Relaxed crystal structures

NbGe (Pnma), relaxed in r2SCAN:
{"group": "Pnma", "cell": {"a": 6.506, "b": 4.042, "c": 5.077}, "sites": [["Nb", "4c", 0.1795, 0.25, 0.1414], ["Ge", "4c", 0.0488, 0.25, 0.6539]]}
